Relaxed structures from a DFT study of these cases:
- the reaction GaCl3(CO)* + CO(g) → GaCl3(CO)2* at a top Ga atom (originally bonded to 3 O) on bare β-Ga2O3(010)
- the reaction GaCl3(CO)2* + 3 H* (on O) → Ga vacancy holding 3 H + GaCl3(CO)2(g) at a top Ga atom (originally bonded to 3 O) on bare β-Ga2O3(010)
- the reaction Ga* + 3 HCl(g) + 2 CO(g) → Ga vacancy holding 3 H + GaCl3(CO)2(g) at a top Ga atom (originally bonded to 3 O) on bare β-Ga2O3(010)
- the etch reaction 1/2 Ga2O3(s) + 3 HCl(g) + 2 CO(g) → GaCl3(CO)2(g) + 1.5 H2O(g) of bulk Ga2O3 (C2/m)
- a top Ga atom (originally bonded to 3 O) carrying 3 Cl and 1 CO (the surface has 3 H on its O atoms) on bare β-Ga2O3(010)
- a top Ga atom (originally bonded to 3 O) carrying 3 Cl and 2 CO (the surface has 3 H on its O atoms) on bare β-Ga2O3(010)

They can include metastable forms and reference structures, such as a clean host or a free molecule. Learned potentials proposed many of the starting structures, and made any amorphous part.

A slab (2 C, 3 Cl, 48 Ga, 3 H and 74 O atoms), relaxed in r2SCAN+rVV10 with the first 40 atoms held:
130
Lattice="11.595 0 0 -2.9132 11.8541 0 0 0 27.5" pbc="T T F"
O 1.456 0.069 6.014
O 7.253 0.069 6.014
O 1.499 3.641 6.036
O 7.296 3.641 6.036
O 4.134 3.983 6
O 9.931 3.983 6
O -1.263 7.878 6
O 4.535 7.878 6
O 1.372 8.219 6.035
O 7.17 8.219 6.035
O 1.416 11.791 6.014
O 7.213 11.791 6.014
Ga 1.415 1.8 6.404
Ga 7.213 1.8 6.404
Ga -0.049 4.481 6.366
Ga 5.748 4.481 6.366
Ga 2.92 7.38 6.366
Ga 8.718 7.38 6.366
Ga 1.456 10.06 6.404
Ga 7.253 10.06 6.404
Ga 4.34 0.983 7.488
Ga 10.137 0.983 7.488
Ga 3.006 4.064 7.471
Ga 8.803 4.064 7.471
Ga -0.135 7.796 7.471
Ga 5.663 7.796 7.471
Ga -1.469 10.877 7.488
Ga 4.329 10.877 7.488
O 0.099 5.854 7.574
O 5.896 5.854 7.574
O 2.772 6.006 7.574
O 8.57 6.006 7.574
O 0.068 2.008 7.723
O 5.866 2.008 7.723
O 2.818 2.07 7.684
O 8.616 2.07 7.684
O 0.053 9.79 7.684
O 5.85 9.79 7.684
O 2.803 9.852 7.722
O 8.6 9.852 7.722
O 10.093 0.014 9.117
O 1.517 3.887 9.122
O 7.379 3.9 9.095
O 4.158 4.092 9.05
O 9.988 4.113 9.055
O -1.35 7.79 9.055
O 4.479 7.782 9.072
O 1.278 7.976 9.146
O 7.089 7.995 9.139
O -1.396 11.805 9.126
O 1.409 11.845 9.053
O 4.375 11.822 9.117
Ga 7.199 1.891 9.237
Ga 5.796 4.89 9.163
Ga 0.004 4.964 9.21
Ga 2.853 6.95 9.205
Ga 8.62 6.939 9.187
Ga 1.535 9.947 9.21
Ga 1.329 1.879 9.257
Ga 7.35 9.965 9.256
Ga 4.36 1.174 10.457
Ga 2.936 4.032 10.532
Ga 8.796 4.041 10.529
O 2.776 2.087 10.555
O 8.612 2.083 10.619
Ga -0.232 7.828 10.557
Ga 5.648 7.811 10.586
Ga 4.343 10.804 10.636
Ga 10.118 1.008 10.676
O 5.996 1.934 10.687
O 2.756 5.946 10.721
O 5.846 5.912 10.664
O 8.63 5.978 10.729
O 0.1 9.74 10.725
O 5.887 9.783 10.707
O 2.772 9.86 10.689
Ga -1.467 10.85 10.683
O 0.21 1.714 10.79
O 0.047 5.963 10.753
O 8.51 9.97 10.772
O 4.205 0.055 11.859
O 4.258 3.911 11.973
O 10.047 4.001 12.02
O 1.535 3.79 12.101
O 7.304 3.87 12.089
O 4.362 7.788 12.084
Ga 1.588 10.064 12.134
Ga 5.759 4.891 12.195
O -1.379 7.961 12.177
O 7.044 7.972 12.194
O 4.281 11.798 12.218
O 9.945 0.05 12.268
Ga 0.039 4.875 12.32
Ga 8.63 6.967 12.316
Ga 7.232 9.987 12.332
Ga 1.267 1.761 12.434
Ga 7.01 1.916 12.383
Ga 2.823 6.807 12.386
O -1.356 11.592 12.401
O 1.456 8.133 12.486
H 4.793 11.32 12.897
Ga 8.756 4.079 13.343
Ga 2.994 3.895 13.357
Ga 4.338 0.894 13.491
Ga 5.522 7.848 13.497
Ga -1.563 10.142 13.534
O 2.846 2.041 13.629
Ga -0.055 7.649 13.567
Ga 10.079 1.228 13.712
O 5.76 1.923 13.715
O 0.03 2.072 13.725
O 8.555 2.278 13.692
O 5.957 5.963 13.711
O 5.74 9.743 13.73
O 2.971 5.646 13.774
O 8.499 5.828 13.772
O -0.012 5.897 13.798
O 8.358 9.758 13.798
H 6.95 5.9 13.927
O 1.701 10.816 13.962
O -0.314 9.232 14.44
H 1.072 10.279 14.5
Cl 4.463 7.904 15.528
Ga 5.79 9.958 15.581
Cl 9.918 0.166 15.695
C 7.699 8.814 15.845
C 3.905 11.358 15.779
O 6.074 0.16 16.303
O 8.592 8.263 16.253
Cl 5.625 10.007 17.779

A slab (2 C, 3 Cl, 48 Ga, 3 H and 74 O atoms), relaxed in r2SCAN+rVV10 with the first 40 atoms held:
130
Lattice="11.595 0 0 -2.9132 11.8541 0 0 0 27.5" pbc="T T F"
O 1.456 0.069 6.014
O 7.253 0.069 6.014
O 1.499 3.641 6.036
O 7.296 3.641 6.036
O 4.134 3.983 6
O 9.931 3.983 6
O -1.263 7.878 6
O 4.535 7.878 6
O 1.372 8.219 6.035
O 7.17 8.219 6.035
O 1.416 11.791 6.014
O 7.213 11.791 6.014
Ga 1.415 1.8 6.404
Ga 7.213 1.8 6.404
Ga -0.049 4.481 6.366
Ga 5.748 4.481 6.366
Ga 2.92 7.38 6.366
Ga 8.718 7.38 6.366
Ga 1.456 10.06 6.404
Ga 7.253 10.06 6.404
Ga 4.34 0.983 7.488
Ga 10.137 0.983 7.488
Ga 3.006 4.064 7.471
Ga 8.803 4.064 7.471
Ga -0.135 7.796 7.471
Ga 5.663 7.796 7.471
Ga -1.469 10.877 7.488
Ga 4.329 10.877 7.488
O 0.099 5.854 7.574
O 5.896 5.854 7.574
O 2.772 6.006 7.574
O 8.57 6.006 7.574
O 0.068 2.008 7.723
O 5.866 2.008 7.723
O 2.818 2.07 7.684
O 8.616 2.07 7.684
O 0.053 9.79 7.684
O 5.85 9.79 7.684
O 2.803 9.852 7.722
O 8.6 9.852 7.722
O 4.29 0.003 9.086
O 10.095 0.018 9.117
O 1.554 3.88 9.113
O 7.369 3.879 9.106
O 4.181 4.064 9.05
O 9.986 4.091 9.052
O -1.319 7.798 9.051
O 4.498 7.785 9.079
O 1.311 7.986 9.132
O 7.103 7.989 9.134
O -1.416 11.844 9.095
O 4.374 11.821 9.126
Ga 1.324 1.899 9.238
Ga 7.141 1.88 9.247
Ga 0.011 4.931 9.196
Ga 5.805 4.898 9.169
Ga 2.874 6.951 9.189
Ga 8.653 6.956 9.181
Ga 1.551 9.957 9.236
Ga 7.338 9.966 9.26
Ga 2.98 4.01 10.53
Ga 8.793 4.043 10.525
Ga -0.147 7.846 10.532
Ga 4.333 1.045 10.575
O 2.765 2.057 10.644
Ga 5.689 7.82 10.586
Ga -1.464 10.842 10.608
Ga 10.118 1.01 10.667
O 0.141 1.869 10.716
O 5.931 1.928 10.713
O 8.572 2.059 10.665
O 2.831 5.916 10.684
O 5.834 5.902 10.684
O 0.072 5.958 10.702
O 8.621 5.966 10.7
O 0.102 9.793 10.69
O 5.91 9.786 10.704
O 2.737 9.968 10.717
Ga 4.361 10.811 10.672
O 8.53 9.961 10.754
O 10.055 4.039 12.013
O 1.522 3.88 12.086
O 4.239 3.91 12.063
O 7.344 3.88 12.072
O 4.422 7.825 12.096
O -1.365 7.913 12.094
O 4.229 0.087 12.184
Ga 5.783 4.86 12.207
O 1.437 8.012 12.189
O 7.105 7.969 12.18
O -1.37 11.791 12.231
O 4.409 11.851 12.216
O 10.063 0.048 12.26
Ga 1.231 1.883 12.324
Ga 7.146 1.904 12.32
Ga 0.013 4.963 12.298
Ga 2.884 6.837 12.295
Ga 8.666 6.942 12.291
Ga 1.615 10.006 12.291
Ga 7.323 9.983 12.366
H 3.907 11.317 12.908
Ga 4.364 1.459 13.387
Ga 2.893 4.078 13.396
Ga 8.786 4.081 13.354
Ga -0.004 7.732 13.396
Ga -1.423 10.403 13.41
Ga 5.603 7.821 13.504
O 2.882 10.311 13.623
Ga 10.136 1.225 13.699
O 0.064 2.119 13.692
O 5.944 2.069 13.736
O 8.628 2.286 13.696
O 5.989 5.945 13.721
O 2.795 2.256 13.756
O 2.957 5.808 13.784
O 8.513 5.828 13.772
O -0.017 5.998 13.789
O 0.128 9.574 13.778
O 5.959 9.65 13.8
O 8.59 9.79 13.762
H 6.992 5.881 13.922
H 3.25 9.513 14.021
Cl 4.477 7.944 15.533
Ga 5.923 9.957 15.613
Cl 10.068 0.151 15.688
C 4.081 11.307 15.762
C 7.917 8.747 15.884
O 6.205 0.129 16.185
O 8.854 8.252 16.263
Cl 5.857 9.939 17.807

A slab (2 C, 3 Cl, 48 Ga, 3 H and 74 O atoms), relaxed in r2SCAN+rVV10 with the first 40 atoms held:
130
Lattice="11.595 0 0 -2.9132 11.8541 0 0 0 27.5" pbc="T T F"
O 1.456 0.069 6.014
O 7.253 0.069 6.014
O 1.499 3.641 6.036
O 7.296 3.641 6.036
O 4.134 3.983 6
O 9.931 3.983 6
O -1.263 7.878 6
O 4.535 7.878 6
O 1.372 8.219 6.035
O 7.17 8.219 6.035
O 1.416 11.791 6.014
O 7.213 11.791 6.014
Ga 1.415 1.8 6.404
Ga 7.213 1.8 6.404
Ga -0.049 4.481 6.366
Ga 5.748 4.481 6.366
Ga 2.92 7.38 6.366
Ga 8.718 7.38 6.366
Ga 1.456 10.06 6.404
Ga 7.253 10.06 6.404
Ga 4.34 0.983 7.488
Ga 10.137 0.983 7.488
Ga 3.006 4.064 7.471
Ga 8.803 4.064 7.471
Ga -0.135 7.796 7.471
Ga 5.663 7.796 7.471
Ga -1.469 10.877 7.488
Ga 4.329 10.877 7.488
O 0.099 5.854 7.574
O 5.896 5.854 7.574
O 2.772 6.006 7.574
O 8.57 6.006 7.574
O 0.068 2.008 7.723
O 5.866 2.008 7.723
O 2.818 2.07 7.684
O 8.616 2.07 7.684
O 0.053 9.79 7.684
O 5.85 9.79 7.684
O 2.803 9.852 7.722
O 8.6 9.852 7.722
O 4.184 4.069 9.047
O 9.991 4.094 9.049
O -1.323 7.794 9.048
O 4.293 0.003 9.083
O 10.091 0.015 9.117
O 1.552 3.884 9.119
O 7.373 3.88 9.103
O 4.493 7.788 9.079
O 1.309 7.984 9.134
O 7.101 7.988 9.131
O -1.413 11.846 9.097
O 4.369 11.82 9.125
Ga 1.32 1.902 9.246
Ga 7.141 1.878 9.242
Ga 0.015 4.935 9.196
Ga 5.808 4.904 9.179
Ga 2.875 6.947 9.191
Ga 8.644 6.956 9.175
Ga 1.553 9.959 9.231
Ga 7.338 9.961 9.266
Ga 2.997 4.014 10.531
Ga 8.792 4.032 10.512
Ga -0.147 7.856 10.519
Ga 4.325 1.058 10.561
O 2.767 2.072 10.634
Ga 5.672 7.817 10.6
Ga -1.468 10.851 10.616
Ga 10.106 0.995 10.675
O 0.13 1.854 10.724
O 5.924 1.939 10.705
O 8.564 2.056 10.663
O 2.821 5.919 10.692
O 5.836 5.904 10.686
O 0.065 5.964 10.71
O 8.632 5.959 10.699
O 0.104 9.802 10.69
O 5.909 9.781 10.7
O 2.734 9.964 10.714
Ga 4.363 10.801 10.666
O 8.532 9.963 10.757
O 10.057 4.006 12.006
O 1.487 3.862 12.096
O 4.231 3.932 12.077
O 7.333 3.901 12.077
O 4.441 7.835 12.118
O -1.361 7.933 12.08
O 4.217 0.103 12.168
Ga 8.652 6.988 12.236
O 1.443 8.019 12.202
O 7.12 7.975 12.151
O -1.374 11.805 12.239
O 4.396 11.846 12.205
O 10.04 0.023 12.264
Ga 7.105 1.895 12.308
Ga 5.775 4.935 12.281
Ga 0.006 4.954 12.281
Ga 2.915 6.853 12.301
Ga 1.601 10.035 12.276
Ga 1.186 1.881 12.352
Ga 7.315 9.961 12.387
H 3.871 11.317 12.887
Ga 8.74 4.016 13.312
Ga 4.33 1.478 13.373
Ga 2.881 4.085 13.39
Ga 0.008 7.788 13.375
Ga -1.456 10.432 13.435
Ga 5.662 7.692 13.556
O 2.874 10.326 13.616
Ga 10.091 1.177 13.721
O 5.924 2.033 13.741
O 0.018 2.078 13.726
O 8.586 2.249 13.685
O 5.995 5.928 13.748
O 2.764 2.264 13.76
O 2.746 5.811 13.773
O 8.897 5.823 13.762
O -0.202 6.037 13.785
O 0.118 9.614 13.771
O 5.948 9.553 13.812
O 8.576 9.786 13.78
H 9.919 5.929 13.941
H 3.269 9.5 13.928
Cl 4.156 8.025 15.447
C 7.774 7.704 15.648
Ga 5.636 9.93 15.552
Cl 9.847 0.137 15.686
C 3.904 11.225 15.805
O 6.018 0.036 16.223
O 8.715 7.514 16.236
Cl 6.154 9.585 17.617

A slab (2 C, 3 Cl, 48 Ga, 3 H and 74 O atoms), relaxed in r2SCAN+rVV10 with the first 40 atoms held:
130
Lattice="11.595 0 0 -2.9132 11.8541 0 0 0 27.5" pbc="T T F"
O 1.456 0.069 6.014
O 7.253 0.069 6.014
O 1.499 3.641 6.036
O 7.296 3.641 6.036
O 4.134 3.983 6
O 9.931 3.983 6
O -1.263 7.878 6
O 4.535 7.878 6
O 1.372 8.219 6.035
O 7.17 8.219 6.035
O 1.416 11.791 6.014
O 7.213 11.791 6.014
Ga 1.415 1.8 6.404
Ga 7.213 1.8 6.404
Ga -0.049 4.481 6.366
Ga 5.748 4.481 6.366
Ga 2.92 7.38 6.366
Ga 8.718 7.38 6.366
Ga 1.456 10.06 6.404
Ga 7.253 10.06 6.404
Ga 4.34 0.983 7.488
Ga 10.137 0.983 7.488
Ga 3.006 4.064 7.471
Ga 8.803 4.064 7.471
Ga -0.135 7.796 7.471
Ga 5.663 7.796 7.471
Ga -1.469 10.877 7.488
Ga 4.329 10.877 7.488
O 0.099 5.854 7.574
O 5.896 5.854 7.574
O 2.772 6.006 7.574
O 8.57 6.006 7.574
O 0.068 2.008 7.723
O 5.866 2.008 7.723
O 2.818 2.07 7.684
O 8.616 2.07 7.684
O 0.053 9.79 7.684
O 5.85 9.79 7.684
O 2.803 9.852 7.722
O 8.6 9.852 7.722
O 4.184 4.069 9.047
O 9.991 4.094 9.05
O -1.323 7.794 9.048
O 4.293 0.003 9.083
O 10.091 0.016 9.117
O 1.552 3.884 9.119
O 7.373 3.88 9.104
O 4.493 7.789 9.079
O 1.309 7.984 9.134
O 7.1 7.987 9.131
O -1.413 11.846 9.097
O 4.369 11.82 9.126
Ga 1.32 1.902 9.246
Ga 7.14 1.878 9.242
Ga 0.015 4.935 9.196
Ga 5.808 4.903 9.179
Ga 2.875 6.947 9.191
Ga 8.644 6.956 9.175
Ga 1.553 9.959 9.232
Ga 7.338 9.962 9.265
Ga 2.997 4.014 10.532
Ga 8.792 4.032 10.512
Ga -0.147 7.856 10.52
Ga 4.324 1.058 10.561
O 2.766 2.072 10.635
Ga 5.673 7.816 10.599
Ga -1.468 10.851 10.616
Ga 10.106 0.995 10.675
O 0.13 1.855 10.724
O 5.923 1.939 10.705
O 8.564 2.056 10.664
O 2.821 5.919 10.691
O 5.836 5.904 10.686
O 0.065 5.964 10.71
O 8.632 5.959 10.699
O 0.104 9.801 10.69
O 5.909 9.782 10.7
O 2.734 9.964 10.715
Ga 4.363 10.801 10.667
O 8.532 9.963 10.756
O 10.057 4.006 12.006
O 1.487 3.862 12.096
O 4.232 3.932 12.077
O 7.333 3.901 12.078
O 4.44 7.836 12.116
O -1.361 7.932 12.08
O 7.121 7.975 12.149
O 4.217 0.103 12.168
Ga 8.652 6.987 12.237
O 1.442 8.019 12.202
O -1.374 11.806 12.238
O 4.396 11.845 12.206
O 10.04 0.022 12.263
Ga 7.105 1.895 12.309
Ga 5.776 4.935 12.282
Ga 0.006 4.954 12.281
Ga 2.914 6.854 12.3
Ga 1.602 10.035 12.277
Ga 1.187 1.882 12.351
Ga 7.316 9.961 12.385
H 3.872 11.317 12.889
Ga 8.741 4.014 13.312
Ga 4.33 1.476 13.373
Ga 2.882 4.086 13.39
Ga 0.008 7.788 13.376
Ga -1.455 10.433 13.435
Ga 5.66 7.693 13.554
O 2.872 10.328 13.618
Ga 10.092 1.176 13.721
O 5.924 2.033 13.741
O 0.018 2.079 13.725
O 8.586 2.248 13.686
O 5.996 5.93 13.748
O 2.764 2.264 13.76
O 2.749 5.811 13.773
O 8.896 5.822 13.763
O -0.201 6.036 13.786
O 0.118 9.613 13.772
O 5.95 9.55 13.814
O 8.576 9.787 13.778
H 9.917 5.928 13.942
H 3.259 9.503 13.943
Cl 4.158 8.025 15.451
C 7.815 7.735 15.647
Ga 5.643 9.923 15.556
Cl 9.854 0.134 15.686
C 3.918 11.231 15.813
O 6.038 0.052 16.226
O 8.778 7.573 16.208
Cl 6.162 9.584 17.621

A slab (2 C, 3 Cl, 48 Ga, 3 H and 74 O atoms), relaxed in r2SCAN+rVV10 with the first 40 atoms held:
130
Lattice="11.595 0 0 -2.9132 11.8541 0 0 0 27.5" pbc="T T F"
O 1.456 0.069 6.014
O 7.253 0.069 6.014
O 1.499 3.641 6.036
O 7.296 3.641 6.036
O 4.134 3.983 6
O 9.931 3.983 6
O -1.263 7.878 6
O 4.535 7.878 6
O 1.372 8.219 6.035
O 7.17 8.219 6.035
O 1.416 11.791 6.014
O 7.213 11.791 6.014
Ga 1.415 1.8 6.404
Ga 7.213 1.8 6.404
Ga -0.049 4.481 6.366
Ga 5.748 4.481 6.366
Ga 2.92 7.38 6.366
Ga 8.718 7.38 6.366
Ga 1.456 10.06 6.404
Ga 7.253 10.06 6.404
Ga 4.34 0.983 7.488
Ga 10.137 0.983 7.488
Ga 3.006 4.064 7.471
Ga 8.803 4.064 7.471
Ga -0.135 7.796 7.471
Ga 5.663 7.796 7.471
Ga -1.469 10.877 7.488
Ga 4.329 10.877 7.488
O 0.099 5.854 7.574
O 5.896 5.854 7.574
O 2.772 6.006 7.574
O 8.57 6.006 7.574
O 0.068 2.008 7.723
O 5.866 2.008 7.723
O 2.818 2.07 7.684
O 8.616 2.07 7.684
O 0.053 9.79 7.684
O 5.85 9.79 7.684
O 2.803 9.852 7.722
O 8.6 9.852 7.722
O 4.192 4.077 9.042
O 9.99 4.094 9.035
O -1.346 7.788 9.034
O 4.288 0.02 9.122
O 10.107 0.016 9.123
O 1.569 3.875 9.102
O 7.353 3.874 9.131
O 4.483 7.793 9.058
O 1.292 7.991 9.114
O 7.115 7.997 9.15
O -1.415 11.833 9.108
O 4.35 11.821 9.12
Ga 1.339 1.888 9.238
Ga 0.021 4.907 9.18
Ga 5.808 4.919 9.175
Ga 8.635 6.928 9.193
Ga 2.86 6.962 9.176
Ga 1.536 9.973 9.187
Ga 7.145 1.875 9.277
Ga 7.326 9.974 9.286
Ga 2.992 4.032 10.516
Ga 8.817 3.996 10.516
Ga -0.175 7.797 10.492
O 2.781 2.07 10.647
O 8.617 2.07 10.604
Ga 5.666 7.874 10.558
O 0.062 9.78 10.636
O 5.867 9.785 10.634
Ga 4.32 1.031 10.663
Ga 10.129 1.012 10.671
O 0.15 1.871 10.722
O 0.066 5.93 10.681
O 2.86 5.95 10.675
O 8.616 5.919 10.708
O 5.872 5.966 10.67
O 2.715 9.954 10.718
Ga 4.335 10.808 10.66
Ga -1.479 10.891 10.671
O 5.947 1.848 10.775
O 8.526 10.01 10.806
O 4.262 3.99 11.999
O 10.049 4.016 12.035
O 7.275 3.805 12.129
O 1.53 3.935 12.051
O -1.337 7.865 12.059
O 4.485 7.892 12.13
O 1.469 7.988 12.115
Ga 1.379 9.95 12.065
O 1.602 0.018 12.232
Ga 5.801 4.915 12.182
O 1.391 11.832 12.245
O 4.46 11.819 12.244
O 10.003 0.037 12.309
Ga 1.268 1.953 12.318
Ga 0.005 4.972 12.301
Ga 2.953 6.871 12.283
Ga 8.715 6.884 12.301
O 7.246 8.035 12.261
Ga 6.922 1.865 12.474
Ga 7.636 9.987 12.537
H 5.409 11.699 12.488
Ga 8.745 4.027 13.346
Ga 2.956 4.133 13.346
Ga 0.022 7.749 13.353
Ga 5.718 7.885 13.504
Ga 4.13 1.124 13.73
Ga 10.139 1.269 13.728
O 0.077 2.127 13.699
O 8.561 2.236 13.717
O 2.767 2.359 13.679
O 6.026 5.981 13.686
O 0.298 9.577 13.653
O 8.538 5.779 13.78
O 3.005 5.855 13.775
O 0.006 6.023 13.781
Ga -1.104 10.812 13.756
O 5.724 1.881 13.859
H 7.017 5.879 13.918
O 6.175 9.702 13.854
O 8.914 9.99 13.901
O 2.861 0.096 14.87
H 2.315 0.841 15.173
O 2.9 11.055 15.326
C 4.009 10.896 15.404
Cl 4.805 7.903 15.618
Ga 6.154 9.962 15.687
Cl 10.065 0.268 15.751
C 8.178 8.989 15.922
O 9.098 8.474 16.319
Cl 5.91 10.045 17.854

A molecule (2 C, 3 Cl, 1 Ga and 2 O atoms), relaxed in r2SCAN+rVV10:
8
pbc="F F F"
Ga -0.004 0.001 0.002
Cl 0.858 -1.304 -1.463
Cl -2.112 -0.054 0.379
Cl 1.244 1.362 1.09
C -0.349 1.682 -1.702
O -0.504 2.461 -2.494
C 0.349 -1.682 1.701
O 0.517 -2.466 2.486
